Relaxed surfaces of EuNiP (P-6m2)

Miller indices refer to the conventional cell with roughly a = 3.9 Å, c = 4.3 Å. A slab's termination, or an adsorbate's site, needn't be the most stable one. Unless it was free, the lattice is the bulk crystal's, which may come from another functional.

A (10-11) slab (3 Eu, 3 Ni and 3 P atoms, net moment 20.1 μB), relaxed in RPBE with the first 5 atoms held:
9
Lattice="3.9492 0 0 1.9746 5.4715 0 0 0 21.689" pbc="T T F"
Ni 1.975 0.819 6.64
Eu 3.949 3.291 7.003
P 3.949 0.219 7.362
Ni 1.975 4.288 9.15
Eu 1.975 1.196 9.595
P 3.949 3.565 10.072
Ni 3.949 2.154 11.879
Eu 1.975 4.516 12.294
P 1.975 1.431 12.544

A (10-11) slab with C added as an adsorbate (1 C, 6 Eu, 6 Ni and 6 P atoms, net moment 40.9 μB), relaxed in RPBE with the first 10 atoms held:
19
Lattice="1.9746 5.4715 0 -7.8983 0 0 0 0 21.689" pbc="T T F"
P -5.924 1.447 6.653
P -1.975 1.447 6.653
Eu -5.924 4.528 6.907
Eu -1.975 4.528 6.907
Ni -3.949 2.171 7.327
Ni 0 2.171 7.327
P -3.949 3.575 9.15
P 0 3.575 9.15
Eu -5.924 1.196 9.595
Eu -1.975 1.196 9.595
Ni -1.97 4.218 10.039
Ni -5.932 4.321 10.118
P -3.939 0.188 11.596
P -0.015 0.32 11.995
Eu 0.041 3.329 12.228
Eu -3.991 3.446 12.229
Ni -5.768 0.915 12.737
Ni -2.144 0.894 12.748
C -3.958 1.054 13.221

A (10-11) slab with O added as an adsorbate (6 Eu, 6 Ni, 1 O and 6 P atoms, net moment 39.2 μB), relaxed in RPBE with the first 10 atoms held:
19
Lattice="1.9746 5.4715 0 -7.8983 0 0 0 0 21.689" pbc="T T F"
P -5.924 1.447 6.653
P -1.975 1.447 6.653
Eu -5.924 4.528 6.907
Eu -1.975 4.528 6.907
Ni -3.949 2.171 7.327
Ni 0 2.171 7.327
P -3.949 3.575 9.15
P 0 3.575 9.15
Eu -5.924 1.196 9.595
Eu -1.975 1.196 9.595
Ni -5.924 4.288 10.019
Ni -1.976 4.265 10.056
P 0.046 0.257 11.733
P -4.008 0.161 11.827
Ni -1.984 0.803 12.428
Eu -4.055 3.338 12.395
Eu 0.088 3.302 12.382
Ni -5.925 0.95 12.628
O -5.935 2.658 13.37
